Relaxed point defects in As2Se2S (C2/m)

Each is one defect in a periodic cell, named by the atoms that it adds and removes. Nearby atoms may have rearranged, and its site needn't be the most stable one. Unless it was free, the lattice is the bulk crystal's, which may come from another functional.

One S vacancy (As20S9Se20, charge +2), loosely relaxed in r2SCAN+rVV10:
49
Lattice="-0.9643 0 9.4058 6.8652 -9.181 0.0004 6.8652 9.181 0.0004" pbc="T T T"
S 4.997 -1.807 0.344
S 4.994 1.812 0.342
S 4.843 -5.595 0.366
S 11.676 -0.001 0.436
S 4.84 5.591 0.361
As 9.565 -3.549 1.158
As 2.84 -2.006 1.194
As 9.531 -0.001 1.248
As 2.839 2.005 1.193
As 9.569 3.547 1.16
Se 6.973 -7.364 2.645
Se 6.904 -3.697 2.564
Se 6.852 0.001 2.626
Se 6.902 3.697 2.56
Se 6.973 7.362 2.64
Se 3.389 -3.617 2.997
Se 3.389 3.615 2.997
Se 10.137 -1.864 3.103
Se 10.137 1.864 3.104
Se 3.415 -0.003 3.399
As 7.9 -5.518 3.909
As 7.836 -1.853 3.931
As 7.835 1.854 3.929
As 7.896 5.516 3.904
As 1.107 -0.001 4.055
As 4.653 -1.842 5.381
As 4.644 1.839 5.377
As 4.936 -5.563 5.495
As 11.82 -0.002 5.506
As 4.932 5.562 5.495
Se 9.499 0.001 6.214
Se 9.455 -3.637 6.292
Se 2.469 -1.941 6.276
Se 2.46 1.939 6.27
Se 9.46 3.637 6.294
Se 5.814 -3.706 6.765
Se 5.806 3.704 6.766
Se 5.875 -7.372 6.9
Se 5.873 7.369 6.902
Se 5.396 0.002 7.073
As 3.22 -3.761 8.009
As 3.216 3.755 8.008
As 10.088 -1.797 8.179
As 10.091 1.791 8.182
As 3.302 -0.005 8.379
S 7.972 -5.59 9.019
S 7.9 -1.833 8.981
S 7.903 1.831 8.981
S 7.978 5.589 9.016

One S vacancy (As20S9Se20, charge -2), loosely relaxed in r2SCAN+rVV10:
49
Lattice="-0.9643 0 9.4058 6.8652 -9.181 0.0004 6.8652 9.181 0.0004" pbc="T T T"
S 4.941 -1.577 0.138
S 4.846 5.5 0.248
S 5.064 -5.651 0.409
S 11.759 -0.029 0.399
S 4.966 2.121 0.547
As 2.82 -1.89 0.971
As 9.809 3.543 1.162
As 2.847 2.07 1.277
As 9.23 -3.418 1.415
As 9.648 -0.085 1.36
Se 6.845 -3.421 2.464
Se 6.87 0.197 2.538
Se 7.093 3.745 2.631
Se 7.154 7.201 2.608
Se 7.047 -7.574 2.885
Se 10.255 -1.865 2.963
Se 3.233 3.732 3.137
Se 3.608 -0.032 3.161
Se 10.277 1.744 3.208
Se 3.644 -3.673 3.306
As 7.251 -1.702 4.049
As 1.341 -0.211 4.01
As 7.952 1.853 3.956
As 8.107 5.463 4.018
As 8.07 -5.947 4.4
As 4.7 -5.263 5.119
As 4.921 -1.663 5.07
As 4.763 1.869 5.218
As 11.701 -0.023 5.522
As 4.737 5.516 5.488
Se 2.407 1.819 6.02
Se 9.287 -3.651 6.302
Se 9.385 0.048 6.325
Se 9.426 3.7 6.281
Se 5.773 -3.595 6.525
Se 2.241 -1.873 6.534
Se 5.684 0.155 6.619
Se 5.762 3.66 6.689
Se 5.917 -7.536 6.833
Se 5.655 7.272 6.909
As 3.253 -3.683 7.885
As 9.96 -1.935 8.12
As 10.273 1.73 8.253
As 3.267 3.744 8.348
As 2.477 -0.361 8.382
S 7.919 -5.705 9.049
S 8.055 1.989 9.017
S 7.79 -1.781 9.087
S 8.073 5.434 9.069

One S vacancy (As20S9Se20, charge +1, atomic moments summing to 0.6 μB), loosely relaxed in r2SCAN+rVV10:
49
Lattice="-0.9643 0 9.4058 6.8652 -9.181 0.0004 6.8652 9.181 0.0004" pbc="T T T"
S 4.948 -1.785 0.34
S 4.948 1.787 0.339
S 4.842 -5.567 0.39
S 11.675 0 0.447
S 4.839 5.565 0.389
As 9.569 -3.599 1.174
As 2.83 -1.948 1.172
As 9.534 0 1.248
As 2.83 1.946 1.171
As 9.574 3.598 1.175
Se 6.89 -3.696 2.584
Se 6.852 0.001 2.63
Se 6.89 3.694 2.58
Se 6.963 -7.363 2.666
Se 6.962 7.362 2.662
Se 3.355 -3.624 3.012
Se 3.354 3.622 3.011
Se 10.121 -1.864 3.117
Se 10.122 1.863 3.117
Se 3.418 -0.002 3.339
As 7.904 -5.513 3.927
As 7.826 -1.856 3.945
As 7.826 1.856 3.944
As 7.9 5.512 3.922
As 1.125 -0.001 4.048
As 4.748 -1.807 5.392
As 4.743 1.805 5.39
As 4.909 -5.526 5.472
As 11.783 -0.002 5.482
As 4.907 5.524 5.474
Se 9.447 -3.655 6.309
Se 2.521 -1.902 6.283
Se 9.476 0 6.254
Se 2.516 1.9 6.279
Se 9.45 3.654 6.311
Se 5.875 -7.359 6.842
Se 5.837 -3.694 6.772
Se 5.832 3.691 6.772
Se 5.873 7.357 6.844
Se 5.594 0.001 6.884
As 3.223 -3.714 8.02
As 3.22 3.71 8.021
As 10.085 -1.814 8.192
As 10.087 1.808 8.193
As 3.098 -0.003 8.433
S 7.973 -5.592 8.996
S 7.916 -1.832 8.983
S 7.918 1.829 8.983
S 7.977 5.589 8.995

One S vacancy (As20S9Se20, charge -1, atomic moments summing to 0.6 μB), loosely relaxed in r2SCAN+rVV10:
49
Lattice="-0.9643 0 9.4058 6.8652 -9.181 0.0004 6.8652 9.181 0.0004" pbc="T T T"
S 4.97 -1.649 0.182
S 4.987 -5.579 0.403
S 11.708 -0.038 0.424
S 4.906 2.015 0.439
S 4.745 5.49 0.366
As 2.842 -1.782 0.988
As 9.735 3.62 1.206
As 2.842 2.025 1.297
As 9.35 -3.493 1.356
As 9.592 -0.07 1.361
Se 6.826 -3.564 2.616
Se 6.852 0.116 2.556
Se 7.022 3.712 2.58
Se 7.088 7.256 2.581
Se 7.051 -7.462 2.866
Se 10.197 -1.862 3.014
Se 3.344 3.725 3.092
Se 3.545 -0.025 3.157
Se 10.219 1.754 3.201
Se 3.51 -3.666 3.252
As 7.889 1.86 3.937
As 7.41 -1.783 4.031
As 1.265 -0.146 3.999
As 8.031 5.482 3.966
As 8.132 -5.815 4.333
As 4.75 -5.411 5.218
As 4.995 -1.734 5.212
As 4.773 1.853 5.261
As 11.698 -0.023 5.497
As 4.821 5.538 5.497
Se 2.431 1.849 6.018
Se 9.362 -3.622 6.26
Se 9.39 0.026 6.335
Se 9.415 3.662 6.292
Se 2.411 -1.889 6.429
Se 5.831 -3.659 6.563
Se 5.869 -7.388 6.7
Se 5.708 0.118 6.674
Se 5.779 3.657 6.721
Se 5.766 7.339 6.91
As 3.238 -3.762 7.949
As 9.979 -1.852 8.162
As 10.165 1.773 8.249
As 2.682 -0.349 8.304
As 3.193 3.735 8.305
S 7.894 -5.657 9.048
S 7.832 -1.783 9.045
S 8.01 1.949 9.029
S 8.054 5.465 9.043

One Se vacancy (As20S10Se19, charge +2), loosely relaxed in r2SCAN+rVV10:
49
Lattice="-0.9643 0 9.4058 6.8652 -9.181 0.0004 6.8652 9.181 0.0004" pbc="T T T"
S 4.859 -5.556 0.356
S 4.861 5.557 0.359
S 4.932 -1.838 0.46
S 11.676 0.001 0.456
S 4.932 1.837 0.459
As 9.57 -3.601 1.094
As 9.566 3.604 1.089
As 2.783 -1.823 1.205
As 2.781 1.825 1.201
As 9.57 0.001 1.377
Se 6.948 -7.319 2.646
Se 6.914 -0.001 2.638
Se 6.947 7.317 2.648
Se 6.978 -3.747 2.661
Se 6.979 3.746 2.663
Se 10.185 -1.813 3.12
Se 3.304 -0.002 3.137
Se 10.186 1.811 3.119
Se 3.461 -3.698 3.294
Se 3.459 3.695 3.295
As 7.902 -1.842 3.97
As 1.016 -0.001 3.985
As 7.904 1.842 3.97
As 7.902 -5.546 4.06
As 7.905 5.545 4.061
As 4.49 -2.172 5.014
As 4.49 2.17 5.014
As 4.823 -5.699 5.447
As 4.823 5.696 5.446
As 11.741 -0.001 5.58
Se 9.402 -3.637 6.33
Se 2.499 -1.861 6.313
Se 9.406 -0.002 6.335
Se 2.501 1.86 6.317
Se 9.402 3.635 6.33
Se 5.76 -3.728 6.479
Se 5.76 3.726 6.478
Se 5.797 -7.388 6.977
Se 5.797 7.385 6.975
As 3.198 -3.736 8.053
As 3.199 3.734 8.053
As 10.068 -1.796 8.213
As 10.067 1.793 8.212
As 3.565 0 8.347
S 1.363 -0.001 8.936
S 7.972 -5.509 8.955
S 7.97 5.504 8.954
S 7.864 -1.914 9.056
S 7.864 1.91 9.056

One Se vacancy (As20S10Se19, charge -2), relaxed in r2SCAN+rVV10:
49
Lattice="-0.9643 0 9.4058 6.8652 -9.181 0.0004 6.8652 9.181 0.0004" pbc="T T T"
S 5.038 1.962 0.158
S 4.794 -5.494 0.417
S 4.851 5.563 0.364
S 11.642 0.004 0.465
S 4.622 -1.553 0.765
As 9.48 3.801 1
As 2.848 1.976 1.123
As 9.583 -3.735 1.195
As 2.42 -1.629 1.359
As 9.548 0.036 1.399
Se 7.218 -7.507 2.558
Se 6.982 -3.749 2.686
Se 6.888 0.02 2.724
Se 6.833 3.705 2.67
Se 6.725 7.393 2.933
Se 10.121 1.901 3.123
Se 3.154 -3.449 3.162
Se 10.155 -1.77 3.167
Se 3.478 3.704 3.205
As 1.629 -0.208 3.472
As 8.083 -5.593 3.989
As 7.91 -1.889 4.038
As 7.882 1.879 3.999
As 7.789 5.488 4.062
As 4.611 1.113 5.072
As 4.638 -1.453 5.25
As 5.136 -5.53 5.478
As 11.664 0.008 5.499
As 4.871 5.571 5.507
Se 9.405 -3.614 6.183
Se 2.563 1.702 6.225
Se 9.351 0.07 6.328
Se 9.613 3.73 6.253
Se 2.477 -1.79 6.36
Se 5.865 -7.448 6.845
Se 6.017 -3.85 6.784
Se 5.874 -0.047 6.755
Se 5.695 3.759 6.85
Se 5.762 7.428 6.883
As 3.44 3.505 7.836
As 3.259 -3.709 7.974
As 9.994 -1.914 8.247
As 10.061 1.796 8.221
As 3.252 -0.087 8.332
S 7.978 5.436 8.766
S 1.08 0.193 8.98
S 7.899 1.889 8.979
S 7.853 -1.942 9.076
S 7.837 -5.605 9.22

One As vacancy (As19S10Se20, charge -3), loosely relaxed in r2SCAN+rVV10:
49
Lattice="-0.9643 0 9.4058 6.8652 -9.181 0.0004 6.8652 9.181 0.0004" pbc="T T T"
S 4.885 -5.409 0.374
S 4.767 -1.791 0.369
S 11.875 -0.001 0.386
S 4.765 1.797 0.369
S 4.883 5.413 0.374
As 9.59 -3.756 1.099
As 9.592 3.757 1.101
As 9.785 -0.001 1.272
As 2.495 -1.716 1.576
As 2.493 1.716 1.575
Se 6.933 -7.226 2.643
Se 6.974 -3.526 2.585
Se 7.082 0.002 2.555
Se 6.975 3.528 2.585
Se 6.934 7.227 2.642
Se 3.314 -3.674 3.141
Se 10.341 -1.856 3.141
Se 3.274 0.002 3.118
Se 10.342 1.855 3.144
Se 3.313 3.674 3.138
As 7.819 -5.483 3.924
As 8.033 -1.804 3.931
As 8.034 1.806 3.931
As 7.82 5.484 3.925
As 11.725 0.002 5.324
As 4.874 -5.481 5.401
As 4.737 -1.817 5.449
As 4.736 1.82 5.449
As 4.873 5.484 5.402
Se 9.49 -3.623 6.244
Se 2.445 -1.856 6.241
Se 2.444 1.857 6.239
Se 9.491 3.626 6.248
Se 9.522 0.002 6.331
Se 5.906 -7.333 6.668
Se 5.905 7.336 6.669
Se 5.82 -3.59 6.751
Se 5.732 0.002 6.798
Se 5.818 3.594 6.752
As 3.128 -3.509 8.164
As 10.181 -1.891 8.156
As 10.18 1.892 8.154
As 3.124 3.508 8.163
As 3.037 -0.001 8.389
S 7.87 -5.422 8.963
S 8.056 -1.8 8.984
S 8.057 1.802 8.983
S 7.874 5.422 8.965
S 0.878 -0.002 9.202

One interstitial S atom (As20S11Se20, charge -2), relaxed in r2SCAN+rVV10:
51
Lattice="-0.9643 0 9.4058 6.8652 -9.181 0.0004 6.8652 9.181 0.0004" pbc="T T T"
S 4.757 5.494 0.261
S 11.665 0.159 0.415
S 4.812 1.651 0.446
As 9.48 0.189 1.078
As 2.628 1.641 1.091
As 9.766 3.792 1.346
As 2.923 -1.967 1.36
As 9.273 -3.658 1.539
Se 7.528 7.437 2.327
Se 7.462 3.553 2.41
Se 6.928 -3.682 2.532
Se 6.935 -7.434 2.835
Se 6.885 0.115 2.77
Se 3.674 -3.688 3.072
Se 3.171 3.715 3.103
Se 9.927 -1.866 3.151
Se 3.572 0.044 3.322
Se 10.453 1.751 3.316
S 5.54 5.711 3.661
As 7.838 5.531 3.839
As 7.712 -1.773 4.036
As 7.865 -5.591 4.096
As 8.221 1.742 4.207
As 1.364 0.123 4.282
As 4.617 -5.671 5.183
As 4.595 -1.694 5.185
As 11.67 -0.145 5.341
As 4.787 1.949 5.25
As 4.671 5.526 5.678
Se 9.304 -0.13 6.034
Se 2.386 1.943 5.973
Se 2.427 -1.799 6.196
Se 9.303 3.631 6.177
Se 5.737 -7.463 6.604
Se 5.557 -3.688 6.585
Se 5.734 0.136 6.551
Se 5.837 3.67 6.741
Se 8.643 -3.674 6.832
Se 5.809 7.335 6.879
As 3.493 -3.674 8.002
As 9.829 -1.968 8.207
As 3.324 -0.098 8.192
As 10.145 1.922 8.158
As 2.962 3.851 8.232
S 1.119 -0.172 9.001
S 7.954 1.987 8.978
S 7.78 -5.807 9.121
S 7.776 -1.544 9.107
S 4.343 -1.824 9.323
S 8.02 5.497 9.337
S 4.265 -5.517 9.381

One interstitial S atom (As20S11Se20, charge -1, atomic moments summing to 0.7 μB), relaxed in r2SCAN+rVV10:
51
Lattice="-0.9643 0 9.4058 6.8652 -9.181 0.0004 6.8652 9.181 0.0004" pbc="T T T"
S 5.108 -1.805 0.088
S 4.936 -5.566 0.281
S 11.589 -0.038 0.377
S 4.778 5.429 0.379
S 4.765 1.843 0.513
As 9.405 0.054 1.05
As 9.443 -3.619 1.242
As 2.615 1.819 1.278
As 9.692 3.699 1.291
As 2.669 -1.979 1.369
Se 7.222 7.263 2.292
Se 6.885 -3.675 2.449
Se 7.004 3.577 2.438
Se 6.78 0.039 2.511
Se 6.955 -7.339 2.865
Se 9.995 -1.754 2.924
Se 3.447 -3.768 2.988
Se 3.286 3.738 3.004
Se 10.202 1.737 3.06
Se 3.415 -0.01 3.154
As 7.739 -1.811 3.799
As 7.891 1.815 3.849
As 7.648 5.492 3.869
As 7.93 -5.387 3.96
S 5.339 5.917 4.245
As 1.334 0.256 4.322
As 4.79 1.746 5.204
As 4.856 -5.509 5.342
As 4.771 -1.938 5.316
As 11.898 -0.078 5.525
Se 2.417 1.851 5.948
Se 9.532 -0.055 6.135
Se 9.442 3.63 6.18
Se 9.518 -3.703 6.26
Se 2.519 -1.872 6.278
As 5.051 5.483 6.34
Se 5.782 -0.072 6.504
Se 5.888 -7.256 6.707
Se 5.847 -3.684 6.665
Se 5.858 3.165 6.865
Se 5.935 7.78 7.302
As 9.97 -1.691 8.114
As 10.032 1.929 8.062
As 3.276 -3.609 8.163
As 3.195 -0.118 8.239
As 3.12 3.684 8.383
S 7.907 1.836 8.822
S 7.821 -1.772 8.865
S 7.823 -5.599 9.005
S 8.001 5.527 9.03
S 1.073 -0.034 9.084

One interstitial Se atom (As20S10Se21, charge -2), loosely relaxed in r2SCAN+rVV10:
51
Lattice="-0.9643 0 9.4058 6.8652 -9.181 0.0004 6.8652 9.181 0.0004" pbc="T T T"
S 11.865 0.268 0.218
S 5.004 5.248 0.219
S 4.905 -5.523 0.372
S 4.908 1.852 0.385
As 2.747 1.882 1.099
As 9.609 3.632 1.093
As 9.953 -3.486 1.435
As 9.953 -0.176 1.435
As 2.89 -1.835 1.604
Se 6.711 -3.889 2.119
Se 6.708 0.214 2.134
Se 11.523 -1.83 2.443
Se 7.559 7.342 2.458
Se 7.053 -7.308 2.777
Se 7.048 3.646 2.774
Se 10.281 1.723 3.191
Se 3.415 3.785 3.181
Se 3.525 -3.755 3.295
Se 3.519 0.081 3.3
As 6.712 -1.842 3.5
As 7.885 -5.27 3.796
As 7.884 1.612 3.796
Se 8.969 -1.847 3.861
As 1.319 0.24 4.287
As 8.189 5.276 4.279
As 4.709 -5.55 5.218
As 4.708 1.874 5.21
As 4.524 -1.833 5.267
As 11.572 0 5.374
As 4.709 5.509 5.373
Se 2.378 1.869 6.002
Se 9.246 3.65 6.004
Se 9.305 -3.679 6.432
Se 9.3 -0.003 6.422
Se 5.707 -3.719 6.508
Se 2.286 -1.834 6.477
Se 5.712 0.047 6.502
Se 5.777 -7.403 6.646
Se 5.767 3.727 6.647
Se 5.771 7.344 6.66
As 10.031 -1.836 8.015
As 3.307 -3.557 8.178
As 3.305 -0.114 8.182
As 10.043 1.822 8.152
As 3.183 3.685 8.165
S 7.926 -5.563 9.064
S 8.051 -1.835 9.073
S 7.923 1.892 9.057
S 1.201 -0.064 9.196
S 8.064 5.57 9.195
S 4.376 -1.834 9.322

One interstitial Se atom (As20S10Se21, charge -1, atomic moments summing to 0.6 μB), relaxed in r2SCAN+rVV10:
51
Lattice="-0.9643 0 9.4058 6.8652 -9.181 0.0004 6.8652 9.181 0.0004" pbc="T T T"
S 11.874 0.274 0.211
S 5.01 5.241 0.212
S 4.92 -5.448 0.433
S 4.922 1.779 0.444
As 9.855 -3.609 1.224
As 9.859 -0.058 1.229
As 2.778 1.849 1.182
As 9.64 3.666 1.174
As 2.721 -1.836 1.473
Se 6.809 -3.76 2.252
Se 6.805 0.086 2.262
Se 11.303 -1.832 2.391
Se 7.415 7.344 2.488
Se 7.032 -7.297 2.736
Se 7.032 3.629 2.732
Se 3.407 3.779 3.144
Se 3.493 -3.72 3.249
Se 10.269 1.73 3.15
Se 3.49 0.046 3.256
As 7.923 -5.324 3.837
As 6.967 -1.84 3.75
As 7.919 1.658 3.841
Se 9.323 -1.843 4.038
As 1.288 0.231 4.223
As 8.156 5.283 4.216
As 4.684 -5.51 5.189
As 4.681 1.839 5.185
As 4.576 -1.835 5.269
As 11.585 0.011 5.379
As 4.723 5.498 5.383
Se 2.37 1.857 5.998
Se 9.239 3.656 5.999
Se 2.318 -1.833 6.42
Se 9.344 -3.754 6.472
Se 5.692 -3.711 6.535
Se 5.691 0.04 6.527
Se 9.341 0.079 6.468
Se 5.767 -7.36 6.62
Se 5.769 3.686 6.622
Se 5.773 7.346 6.668
As 10.039 -1.835 7.983
As 3.265 -3.557 8.183
As 3.262 -0.113 8.189
As 10.104 1.891 8.162
As 3.245 3.617 8.168
S 8.014 -1.836 8.983
S 7.974 1.902 9.049
S 7.978 -5.571 9.055
S 1.133 -0.046 9.17
S 7.997 5.555 9.17
S 4.241 -1.835 9.399

One interstitial As atom (As21S10Se20, charge +5), loosely relaxed in r2SCAN+rVV10:
51
Lattice="-0.9643 0 9.4058 6.8652 -9.181 0.0004 6.8652 9.181 0.0004" pbc="T T T"
S 4.878 -5.462 0.342
S 4.899 -1.905 0.342
S 11.643 0.098 0.401
S 4.81 1.742 0.413
S 4.787 5.517 0.561
As 9.35 -3.667 0.796
As 2.755 -1.918 1.159
As 9.483 0.232 1.185
As 2.655 1.613 1.196
As 9.602 3.761 1.152
Se 6.902 -3.674 2.542
Se 7.014 3.71 2.547
Se 7.036 7.323 2.519
Se 6.856 -7.287 2.605
Se 6.843 -0.055 2.634
As 4.774 5.508 2.932
Se 3.449 -3.668 3.08
Se 3.244 0.09 3.147
Se 10.095 1.744 3.132
Se 10.21 -1.665 3.231
Se 3.358 3.507 3.251
As 7.808 -5.454 3.945
As 0.923 0.048 3.938
As 8.086 5.518 3.933
As 7.816 -1.897 3.954
As 7.789 1.792 3.957
As 4.932 -5.505 5.481
As 4.932 -1.844 5.479
As 11.81 0.013 5.517
As 4.945 1.818 5.517
As 4.96 5.515 5.729
Se 2.619 -1.822 6.249
Se 9.481 3.663 6.23
Se 9.558 -3.687 6.331
Se 9.452 0.001 6.34
Se 2.596 1.824 6.36
Se 5.857 -7.332 6.892
Se 5.85 -3.675 6.864
Se 5.879 -0.023 6.88
Se 5.928 3.612 6.903
Se 5.922 7.416 6.92
As 3.277 -3.666 8.066
As 10.05 -1.631 8.148
As 3.285 -0.082 8.15
As 10.123 1.926 8.142
As 3.199 3.473 8.152
S 7.884 -5.46 8.845
S 7.869 -1.888 8.84
S 1.073 -0.091 9.003
S 7.908 1.943 8.995
S 7.942 5.519 9.001

One interstitial As atom (As21S10Se20, charge +3), loosely relaxed in r2SCAN+rVV10:
51
Lattice="-0.9643 0 9.4058 6.8652 -9.181 0.0004 6.8652 9.181 0.0004" pbc="T T T"
S 5.217 -5.377 0.164
S 4.806 -1.688 0.33
S 11.802 0.041 0.31
S 4.725 1.814 0.405
S 4.786 5.381 0.418
As 9.539 0.083 1.005
As 2.663 -1.728 1.211
As 2.596 1.745 1.344
As 9.626 3.891 1.273
As 9.692 -3.677 1.581
Se 7.258 3.698 2.4
Se 7.014 0.038 2.473
Se 6.953 7.328 2.662
Se 6.928 -7.281 2.8
Se 6.891 -3.672 2.927
Se 3.446 -3.61 3.104
Se 10.255 -1.883 3.149
Se 3.275 0.015 3.076
Se 3.413 3.641 3.162
Se 10.328 1.733 3.362
As 7.924 1.83 3.884
As 7.912 -1.748 3.954
As 1.003 0.007 4.038
As 8.061 5.601 4.002
As 8.067 -5.579 4.23
As 4.478 -5.838 5.027
As 11.79 -0.177 5.41
As 4.874 5.471 5.543
As 4.886 -1.724 5.586
As 4.828 1.853 5.559
Se 2.534 -1.858 6.141
Se 2.489 1.845 6.117
Se 9.389 -3.585 6.306
Se 9.504 -0.066 6.336
Se 9.244 3.572 6.252
Se 5.752 -7.404 6.542
Se 5.815 -3.695 6.702
Se 5.884 7.258 6.884
Se 5.719 0.066 7.046
Se 5.636 3.669 7.036
As 3.092 -3.776 7.857
As 10.159 1.708 8.059
As 2.984 3.831 8.11
As 10.141 -1.783 8.206
As 3.183 0.076 8.335
S 7.582 -5.648 8.814
S 7.981 1.804 8.95
S 7.976 -1.639 9.017
S 7.903 5.366 9.046
S 0.932 -0.003 9.135
As 6.037 -3.973 9.225

One interstitial As atom (As21S10Se20, charge +4, atomic moments summing to 0.7 μB), loosely relaxed in r2SCAN+rVV10:
51
Lattice="-0.9643 0 9.4058 6.8652 -9.181 0.0004 6.8652 9.181 0.0004" pbc="T T T"
S 4.891 -5.47 0.355
S 4.905 -1.886 0.355
S 11.661 0.069 0.389
S 4.817 1.779 0.397
S 4.73 5.515 0.526
As 9.296 -3.669 0.758
As 2.764 -1.905 1.195
As 9.519 0.207 1.189
As 2.677 1.638 1.199
As 9.614 3.751 1.185
Se 7.029 7.346 2.547
Se 6.87 -7.292 2.62
Se 6.846 -3.674 2.599
Se 6.863 -0.055 2.637
Se 7.014 3.678 2.569
As 4.752 5.508 2.892
Se 3.441 -3.673 3.104
Se 3.29 0.082 3.134
Se 10.142 1.752 3.126
Se 10.193 -1.682 3.239
Se 3.332 3.522 3.258
As 0.976 0.054 3.943
As 8.057 5.513 3.941
As 7.79 -5.452 3.968
As 7.8 -1.899 3.971
As 7.841 1.78 3.957
As 4.917 -5.507 5.482
As 4.923 -1.84 5.48
As 11.826 0.013 5.507
As 4.964 1.827 5.503
As 4.969 5.51 5.712
Se 9.469 3.66 6.244
Se 9.535 -3.674 6.294
Se 2.612 -1.815 6.259
Se 9.466 0.011 6.324
Se 2.611 1.819 6.334
Se 5.852 -3.675 6.847
Se 5.866 -7.334 6.879
Se 5.877 -0.012 6.869
Se 5.926 3.607 6.922
Se 5.911 7.416 6.933
As 3.256 -3.667 8.091
As 10.035 -1.655 8.102
As 3.184 3.495 8.104
As 3.277 -0.075 8.167
As 10.126 1.918 8.163
S 7.87 -5.486 8.813
S 7.855 -1.865 8.809
S 1.083 -0.073 9.012
S 7.928 1.918 9.006
S 7.947 5.516 9.023

One interstitial As atom (As21S10Se20, charge +2, atomic moments summing to 0.5 μB), loosely relaxed in r2SCAN+rVV10:
51
Lattice="-0.9643 0 9.4058 6.8652 -9.181 0.0004 6.8652 9.181 0.0004" pbc="T T T"
S 5.141 -5.387 0.2
S 4.765 -1.706 0.367
S 11.841 0.02 0.356
S 4.73 1.775 0.353
S 4.886 5.386 0.378
As 9.643 0.048 1.145
As 2.662 -1.796 1.219
As 2.577 1.723 1.292
As 9.58 3.782 1.33
As 9.727 -3.735 1.466
Se 7.229 3.684 2.379
Se 7.059 -0.052 2.504
Se 6.926 -7.317 2.712
Se 6.925 7.298 2.707
Se 7.014 -3.674 2.789
Se 3.428 -3.599 3.092
Se 3.288 0.005 3.083
Se 3.391 3.603 3.113
Se 10.336 -1.884 3.237
Se 10.288 1.819 3.222
As 7.976 1.798 3.853
As 8.028 -1.739 4.013
As 1.007 -0.013 4.027
As 8.055 5.581 4.032
As 8.01 -5.605 4.115
As 4.736 -5.631 5.292
As 4.702 -1.716 5.358
As 11.777 -0.03 5.386
As 4.755 5.54 5.418
As 4.775 1.809 5.553
Se 2.403 -1.871 6.126
Se 2.465 1.841 6.197
Se 9.358 -3.591 6.318
Se 9.494 -0.011 6.322
Se 9.36 3.592 6.295
Se 5.72 -3.673 6.617
Se 5.832 -7.337 6.697
Se 5.859 7.29 6.723
Se 5.682 -0.047 6.885
Se 5.56 3.688 7.028
As 3.048 -3.76 7.968
As 10.172 1.72 8.115
As 3.155 3.79 8.091
As 10.111 -1.792 8.193
As 3.107 0.051 8.259
S 8.004 -1.699 9.021
S 8.02 1.778 9.048
S 7.64 -5.444 9.142
S 0.914 0.009 9.06
S 7.873 5.376 9.056
As 5.939 -3.937 9.356

S in place of one As atom (As19S11Se20, charge +1), loosely relaxed in r2SCAN+rVV10:
50
Lattice="-0.9643 0 9.4058 6.8652 -9.181 0.0004 6.8652 9.181 0.0004" pbc="T T T"
S 4.831 -5.581 0.424
S 4.902 -1.877 0.376
S 11.564 0.002 0.382
S 4.9 1.887 0.374
S 4.828 5.589 0.422
As 2.765 -1.872 1.147
As 2.764 1.881 1.15
As 9.417 0.002 1.187
As 9.571 -3.629 1.275
As 9.574 3.637 1.275
Se 7.016 -7.417 2.639
Se 7.014 7.422 2.63
Se 6.923 -3.728 2.694
Se 6.809 0.003 2.688
Se 6.921 3.734 2.687
Se 3.386 -3.692 3.126
Se 10.121 -1.809 3.085
Se 10.121 1.815 3.085
Se 3.389 3.696 3.123
Se 3.441 0.002 3.158
S 1.227 0.002 3.66
As 8.025 -5.494 4.03
As 7.859 -1.841 4.001
As 7.857 1.849 3.998
As 8.016 5.505 4.021
As 4.814 -5.524 5.442
As 11.668 0.002 5.448
As 4.81 5.528 5.442
As 4.902 -1.838 5.46
As 4.9 1.841 5.461
Se 9.37 0.006 6.243
Se 9.372 -3.684 6.255
Se 2.615 -1.82 6.316
Se 2.611 1.822 6.314
Se 9.376 3.689 6.26
Se 5.778 -7.354 6.795
Se 5.844 -3.711 6.786
Se 5.896 0.001 6.802
Se 5.84 3.715 6.787
Se 5.776 7.357 6.795
As 3.209 -3.656 8.146
As 3.27 0 8.143
As 3.203 3.657 8.144
As 9.991 -1.83 8.187
As 9.989 1.838 8.181
S 7.93 -5.588 9.013
S 7.845 -1.883 8.994
S 1.128 -0.001 8.984
S 7.847 1.888 8.993
S 7.935 5.591 9.012

Se in place of one As atom (As19S10Se21, charge +1), relaxed in r2SCAN+rVV10:
50
Lattice="-0.9643 0 9.4058 6.8652 -9.181 0.0004 6.8652 9.181 0.0004" pbc="T T T"
S 4.816 -5.557 0.422
S 4.903 -1.88 0.358
S 11.595 0.002 0.41
S 4.899 1.89 0.356
S 4.813 5.563 0.419
As 2.773 -1.877 1.148
As 9.453 0.002 1.185
As 2.772 1.883 1.152
As 9.554 -3.633 1.27
As 9.555 3.64 1.274
Se 6.813 0.006 2.631
Se 6.976 -7.361 2.658
Se 6.899 -3.714 2.66
Se 6.897 3.72 2.659
Se 6.979 7.365 2.657
Se 3.368 -3.707 3.13
Se 10.112 -1.806 3.093
Se 3.576 0.001 3.127
Se 10.113 1.812 3.095
Se 3.366 3.713 3.124
Se 1.268 0.003 3.819
As 7.989 -5.481 4.008
As 7.829 -1.836 3.964
As 7.83 1.845 3.966
As 7.988 5.485 4.005
As 4.839 -5.538 5.451
As 4.866 -1.85 5.457
As 11.697 0.003 5.455
As 4.865 1.856 5.456
As 4.835 5.541 5.454
Se 9.394 -3.656 6.277
Se 2.582 -1.835 6.308
Se 9.392 0.002 6.252
Se 2.582 1.838 6.307
Se 9.399 3.665 6.278
Se 5.821 -7.361 6.801
Se 5.835 -3.713 6.795
Se 5.854 0.004 6.777
Se 5.833 3.716 6.797
Se 5.815 7.364 6.803
As 3.243 -0.001 8.121
As 3.225 -3.7 8.17
As 9.998 -1.817 8.167
As 10 1.822 8.164
As 3.22 3.703 8.169
S 7.942 -5.581 9.02
S 7.859 -1.863 8.98
S 1.118 -0.001 8.992
S 7.862 1.87 8.98
S 7.946 5.586 9.02
